Relaxed structures: P-6m2 GaSe(0001) on R3m MoS2(0001)

3 cells of GaSe(0001) on 4 of MoS2(0001), with [1-100] along [1-210]; the film is strained by −2.4% and −2.4% in the plane and +1.7% along its normal. The learned potential PET-MAD placed the film on the substrate, for up to three pairs of terminations. DFT then relaxed up to 6 Å on each side of the interface, with the rest of the substrate held and the rest of the film rigid, and the same atoms of each slab alone.

The strained slab of P-6m2 GaSe(0001) alone (24 Ga and 24 Se atoms), relaxed in r2SCAN+rVV10:
48
Lattice="6.3551 0 0 -3.1776 5.5037 0 0 0 43.2" pbc="T T F"
Se 3.777 0.863 6.963
Se 0.6 2.697 6.963
Se -2.578 4.533 6.964
Ga -0.461 0.863 8.163
Ga 2.717 2.697 8.162
Ga -0.461 4.532 8.162
Ga -0.46 0.865 10.599
Ga 2.718 2.699 10.599
Ga -0.46 4.534 10.598
Se 3.776 0.865 11.797
Se 0.598 2.7 11.797
Se -2.579 4.534 11.797
Se 1.656 0.87 15.117
Se -1.522 2.704 15.117
Se 1.656 4.539 15.117
Ga 3.774 0.869 16.313
Ga 0.597 2.704 16.313
Ga -2.581 4.539 16.313
Ga 3.775 0.866 18.743
Ga 0.598 2.7 18.743
Ga -2.58 4.535 18.743
Se 1.657 0.866 19.945
Se -1.521 2.701 19.945
Se 1.657 4.535 19.945
Se 3.775 0.868 23.265
Se 0.597 2.702 23.265
Se -2.58 4.537 23.265
Ga -0.462 0.868 24.461
Ga 2.716 2.702 24.461
Ga -0.462 4.537 24.461
Ga -0.461 0.865 26.891
Ga 2.717 2.699 26.891
Ga -0.461 4.534 26.891
Se 3.776 0.865 28.089
Se 0.598 2.7 28.089
Se -2.579 4.534 28.089
Se 1.656 0.87 31.409
Se -1.522 2.704 31.409
Se 1.656 4.539 31.409
Ga 3.775 0.869 32.605
Ga 0.598 2.704 32.605
Ga -2.58 4.538 32.605
Ga 3.773 0.866 35.038
Ga 0.596 2.701 35.038
Ga -2.582 4.535 35.038
Se 1.656 0.867 36.237
Se -1.522 2.702 36.237
Se 1.656 4.536 36.237

The interface (24 Ga, 16 Mo, 32 S and 24 Se atoms), relaxed in r2SCAN+rVV10:
96
Lattice="6.3551 0 0 -3.1776 5.5037 0 0 0 69.12" pbc="T T F"
S 1.587 0.926 7.458
S 4.764 0.926 7.458
S -0.002 3.678 7.458
S 3.175 3.678 7.458
Mo -0.002 0.008 9.012
Mo 3.175 0.008 9.012
Mo -1.591 2.76 9.012
Mo 1.586 2.76 9.012
S 1.587 0.927 10.566
S 4.764 0.927 10.566
S -0.002 3.679 10.566
S 3.176 3.679 10.566
S 0 0 13.601
S 3.178 0 13.601
S -1.589 2.752 13.601
S 1.589 2.752 13.601
Mo 0 1.835 15.155
Mo 3.178 1.835 15.155
Mo -1.589 4.586 15.155
Mo 1.589 4.586 15.155
S 0 0 16.71
S 3.178 0 16.71
S -1.589 2.752 16.71
S 1.589 2.752 16.71
S 0 1.835 19.804
S 3.178 1.835 19.804
S -1.589 4.586 19.804
S 1.589 4.586 19.804
Mo 1.589 0.917 21.358
Mo 4.766 0.917 21.358
Mo 0 3.669 21.358
Mo 3.178 3.669 21.358
S 0 1.835 22.913
S 3.178 1.835 22.913
S -1.589 4.586 22.913
S 1.589 4.586 22.913
S 1.579 0.895 25.943
S 4.759 0.898 25.942
S 3.163 3.646 25.941
S -0.012 3.652 25.943
Mo 1.573 2.729 27.494
Mo 4.755 2.733 27.493
Mo -0.007 5.486 27.495
Mo 3.169 5.481 27.493
S 4.764 0.901 29.044
S 3.158 3.642 29.04
S 1.58 0.892 29.052
S -0.014 3.655 29.051
Se 3.821 0.437 32.429
Se 0.649 2.279 32.419
Se 3.838 4.116 32.438
Ga 5.945 0.447 33.62
Ga 2.766 2.277 33.62
Ga -0.404 4.108 33.632
Ga 5.946 0.444 36.049
Ga 2.769 2.278 36.049
Ga -0.407 4.111 36.055
Se 3.828 0.443 37.248
Se 0.651 2.277 37.248
Se 3.828 4.112 37.248
Se 5.947 0.444 40.568
Se 2.769 2.279 40.568
Se -0.409 4.114 40.568
Ga 1.71 0.444 41.764
Ga 4.887 2.279 41.764
Ga 1.71 4.114 41.764
Ga 1.711 0.442 44.194
Ga 4.888 2.276 44.194
Ga 1.711 4.111 44.194
Se 5.947 0.442 45.392
Se 2.77 2.276 45.392
Se -0.408 4.111 45.392
Se 3.828 0.447 48.712
Se 0.65 2.281 48.712
Se 3.828 4.116 48.712
Ga 5.946 0.446 49.909
Ga 2.769 2.281 49.909
Ga -0.409 4.115 49.909
Ga 5.947 0.442 52.338
Ga 2.77 2.277 52.338
Ga -0.408 4.112 52.338
Se 3.828 0.443 53.54
Se 0.651 2.277 53.54
Se 3.828 4.112 53.54
Se 5.947 0.444 56.86
Se 2.769 2.279 56.86
Se -0.409 4.114 56.86
Ga 1.711 0.444 58.058
Ga 4.888 2.279 58.058
Ga 1.711 4.113 58.058
Ga 1.709 0.441 60.494
Ga 4.887 2.276 60.494
Ga 1.709 4.11 60.494
Se 5.947 0.442 61.694
Se 2.769 2.277 61.694
Se -0.408 4.111 61.694

The strained slab of P-6m2 GaSe(0001) alone (24 Ga and 24 Se atoms), relaxed in r2SCAN+rVV10:
48
Lattice="6.3551 0 0 -3.1776 5.5037 0 0 0 43.2" pbc="T T F"
Se 3.826 0.439 6.961
Se 0.65 2.273 6.963
Se 3.829 4.11 6.961
Ga 5.943 0.44 8.162
Ga 2.768 2.275 8.163
Ga -0.409 4.108 8.164
Ga 5.945 0.442 10.596
Ga 2.768 2.276 10.597
Ga -0.41 4.11 10.596
Se 3.827 0.442 11.793
Se 0.649 2.277 11.793
Se 3.827 4.111 11.793
Se 5.945 0.444 15.114
Se 2.767 2.278 15.114
Se -0.41 4.113 15.114
Ga 1.708 0.444 16.309
Ga 4.886 2.278 16.309
Ga 1.708 4.113 16.309
Ga 1.709 0.441 18.74
Ga 4.887 2.276 18.74
Ga 1.709 4.11 18.74
Se 5.946 0.441 19.938
Se 2.768 2.276 19.938
Se -0.41 4.11 19.938
Se 3.826 0.446 23.258
Se 0.648 2.281 23.258
Se 3.826 4.115 23.258
Ga 5.944 0.446 24.454
Ga 2.767 2.28 24.454
Ga -0.411 4.115 24.454
Ga 5.945 0.442 26.884
Ga 2.768 2.276 26.884
Ga -0.41 4.111 26.884
Se 3.827 0.442 28.086
Se 0.649 2.277 28.086
Se 3.827 4.111 28.086
Se 5.945 0.444 31.406
Se 2.767 2.278 31.406
Se -0.41 4.113 31.406
Ga 1.709 0.443 32.603
Ga 4.887 2.278 32.603
Ga 1.709 4.112 32.603
Ga 1.708 0.441 35.04
Ga 4.885 2.275 35.04
Ga 1.708 4.11 35.04
Se 5.945 0.441 36.239
Se 2.768 2.276 36.239
Se -0.41 4.11 36.239
